Relaxed structures: P-3m1 TiSe2(0001) on Fm-3m RbCl(100)

12 cells of TiSe2(0001) on 6 of RbCl(100), with [11-20] along [01-3]; the film is strained by +2.8% and −4.0% in the plane and +1.3% along its normal. The learned potential PET-MAD placed the film on the substrate, for up to three pairs of terminations. DFT then relaxed up to 6 Å on each side of the interface, with the rest of the substrate held and the rest of the film rigid, and the same atoms of each slab alone.

The interface (36 Cl, 36 Rb, 48 Se and 24 Ti atoms), relaxed in r2SCAN+rVV10:
144
Lattice="4.634 9.268 0 -9.268 9.268 0 0 0 43.2" pbc="T T F"
Cl -0.005 0.005 7.181
Rb -2.32 2.321 7.184
Cl -4.639 4.639 7.181
Cl -0.005 4.639 7.181
Rb -6.954 6.955 7.184
Rb -2.32 6.955 7.184
Rb 2.314 6.955 7.184
Cl -4.639 9.273 7.181
Cl -0.005 9.273 7.181
Rb -6.954 11.589 7.184
Rb -2.32 11.589 7.184
Cl -4.639 13.907 7.181
Cl -2.314 2.325 10.431
Rb -4.626 4.642 10.441
Rb 0.008 4.642 10.441
Cl -6.948 6.958 10.431
Cl -2.314 6.959 10.431
Cl 2.32 6.959 10.431
Rb -9.26 9.276 10.441
Rb -4.626 9.276 10.441
Rb 0.008 9.276 10.441
Cl -6.948 11.593 10.431
Cl -2.314 11.592 10.431
Rb -4.626 13.91 10.441
Cl 0 0 13.726
Rb -2.317 2.317 13.726
Cl -4.634 4.634 13.726
Cl 0 4.634 13.726
Rb -6.951 6.951 13.726
Rb -2.317 6.951 13.726
Rb 2.317 6.951 13.726
Cl -4.634 9.268 13.726
Cl 0 9.268 13.726
Rb -6.951 11.585 13.726
Rb -2.317 11.585 13.726
Cl -4.634 13.902 13.726
Rb 0 0 17.003
Cl -2.317 2.317 17.003
Rb -4.634 4.634 17.003
Rb 0 4.634 17.003
Cl -6.951 6.951 17.003
Cl -2.317 6.951 17.003
Cl 2.317 6.951 17.003
Rb -4.634 9.268 17.003
Rb 0 9.268 17.003
Cl -6.951 11.585 17.003
Cl -2.317 11.585 17.003
Rb -4.634 13.902 17.003
Rb -2.297 2.315 20.263
Cl 0.01 4.641 20.298
Rb -2.318 6.944 20.303
Rb 2.32 6.959 20.294
Cl -9.253 9.264 20.278
Cl -4.639 9.257 20.301
Cl -0.004 9.273 20.261
Rb -6.943 11.585 20.295
Rb -2.333 11.582 20.27
Cl -4.639 13.906 20.29
Cl 0.003 13.887 20.27
Rb -2.312 16.206 20.299
Cl -2.278 2.307 23.488
Cl 2.318 7 23.55
Rb -0.017 9.295 23.501
Cl -2.361 11.583 23.503
Rb 0.009 13.854 23.524
Rb 0.024 4.649 23.599
Cl -2.326 6.943 23.57
Rb -9.222 9.274 23.55
Rb -4.653 9.257 23.611
Cl -6.941 11.597 23.552
Rb -4.662 13.909 23.583
Cl -2.302 16.182 23.564
Se 0.687 2.425 26.904
Se -4.701 5.528 26.929
Se -1.241 5.523 26.925
Se 2.244 5.519 26.909
Se -6.644 8.607 26.899
Se -3.15 8.608 26.92
Se 0.314 8.6 26.941
Se 3.77 8.601 26.924
Se -5.092 11.693 26.896
Se -1.61 11.698 26.928
Se 1.849 11.697 26.936
Se -3.534 14.79 26.914
Ti 0.521 4.476 28.442
Ti -4.865 7.589 28.45
Ti -6.805 10.668 28.433
Ti -3.322 10.671 28.446
Ti -5.272 13.753 28.435
Ti -3.7 16.848 28.446
Ti -1.021 1.397 28.456
Ti -2.95 4.481 28.465
Ti -1.389 7.576 28.471
Ti 2.089 7.559 28.469
Ti 0.148 10.675 28.474
Ti -1.795 13.75 28.456
Se -1.143 3.432 29.99
Se -3.098 6.525 29.985
Se 0.386 6.512 29.985
Se -8.486 9.611 29.974
Se -5.018 9.62 29.972
Se -1.543 9.611 29.993
Se 1.941 9.604 29.994
Se -6.94 12.694 29.971
Se -3.474 12.702 29.98
Se 0.005 12.707 30
Se -5.399 15.782 29.975
Se -1.931 15.796 29.975
Se 0.586 2.37 33.044
Se -4.821 5.46 33.044
Se -1.345 5.46 33.044
Se 2.131 5.46 33.044
Se -6.751 8.549 33.044
Se -3.276 8.549 33.044
Se 0.2 8.549 33.044
Se 3.675 8.549 33.044
Se -5.207 11.639 33.044
Se -1.731 11.639 33.044
Se 1.744 11.639 33.044
Se -3.662 14.728 33.044
Ti -1.117 1.319 34.572
Ti -3.048 4.408 34.572
Ti 0.428 4.408 34.572
Ti -4.979 7.498 34.572
Ti -1.503 7.498 34.572
Ti 1.972 7.498 34.572
Ti -6.91 10.587 34.572
Ti -3.434 10.587 34.572
Ti 0.041 10.587 34.572
Ti -5.365 13.676 34.572
Ti -1.889 13.676 34.572
Ti -3.82 16.766 34.572
Se -1.272 3.371 36.099
Se -3.203 6.46 36.099
Se 0.273 6.46 36.099
Se -8.609 9.549 36.099
Se -5.133 9.549 36.099
Se -1.658 9.549 36.099
Se 1.818 9.549 36.099
Se -7.064 12.639 36.099
Se -3.589 12.639 36.099
Se -0.113 12.639 36.099
Se -5.52 15.728 36.099
Se -2.044 15.728 36.099

The strained slab of P-3m1 TiSe2(0001) alone (48 Se and 24 Ti atoms), relaxed in r2SCAN+rVV10:
72
Lattice="4.634 9.268 0 -9.268 9.268 0 0 0 22.4" pbc="T T F"
Se 0.724 2.454 6.55
Se -4.679 5.543 6.549
Se -1.203 5.544 6.548
Se 2.272 5.542 6.549
Se -6.608 8.634 6.548
Se -3.134 8.632 6.547
Se 0.343 8.635 6.549
Se 3.816 8.633 6.548
Se -5.067 11.724 6.549
Se -1.592 11.721 6.549
Se -3.52 14.813 6.548
Se 1.884 11.724 6.551
Ti -0.973 1.399 8.085
Ti -2.915 4.483 8.083
Ti 0.562 4.492 8.082
Ti -4.842 7.58 8.082
Ti -1.369 7.573 8.078
Ti 2.108 7.578 8.081
Ti -6.769 10.659 8.081
Ti -3.29 10.669 8.082
Ti 0.182 10.662 8.086
Ti -5.234 13.749 8.084
Ti -1.755 13.76 8.081
Ti -3.688 16.837 8.079
Se -1.127 3.459 9.612
Se -6.535 6.547 9.61
Se 0.416 6.548 9.611
Se -3.058 6.551 9.611
Se -8.466 9.639 9.611
Se -4.992 9.636 9.61
Se -1.516 9.638 9.611
Se 1.959 9.636 9.612
Se -6.918 12.728 9.612
Se -3.444 12.725 9.611
Se 0.032 12.728 9.612
Se -5.376 15.818 9.611
Se 0.631 2.407 12.679
Se -4.776 5.497 12.679
Se -1.3 5.497 12.679
Se 2.175 5.497 12.679
Se -6.706 8.586 12.679
Se -3.231 8.586 12.679
Se 0.245 8.586 12.679
Se 3.72 8.586 12.679
Se -5.162 11.675 12.679
Se -1.686 11.675 12.679
Se 1.789 11.675 12.679
Se -3.617 14.765 12.679
Ti -1.072 1.356 14.207
Ti -3.003 4.445 14.207
Ti 0.473 4.445 14.207
Ti -4.934 7.535 14.207
Ti -1.458 7.535 14.207
Ti 2.017 7.535 14.207
Ti -6.865 10.624 14.207
Ti -3.389 10.624 14.207
Ti 0.086 10.624 14.207
Ti -5.32 13.713 14.207
Ti -1.844 13.713 14.207
Ti -3.775 16.803 14.207
Se -1.227 3.408 15.734
Se -3.158 6.497 15.734
Se 0.318 6.497 15.734
Se -8.564 9.586 15.734
Se -5.088 9.586 15.734
Se -1.613 9.586 15.734
Se 1.863 9.586 15.734
Se -7.019 12.676 15.734
Se -3.544 12.676 15.734
Se -0.068 12.675 15.734
Se -5.475 15.765 15.734
Se -1.999 15.765 15.734
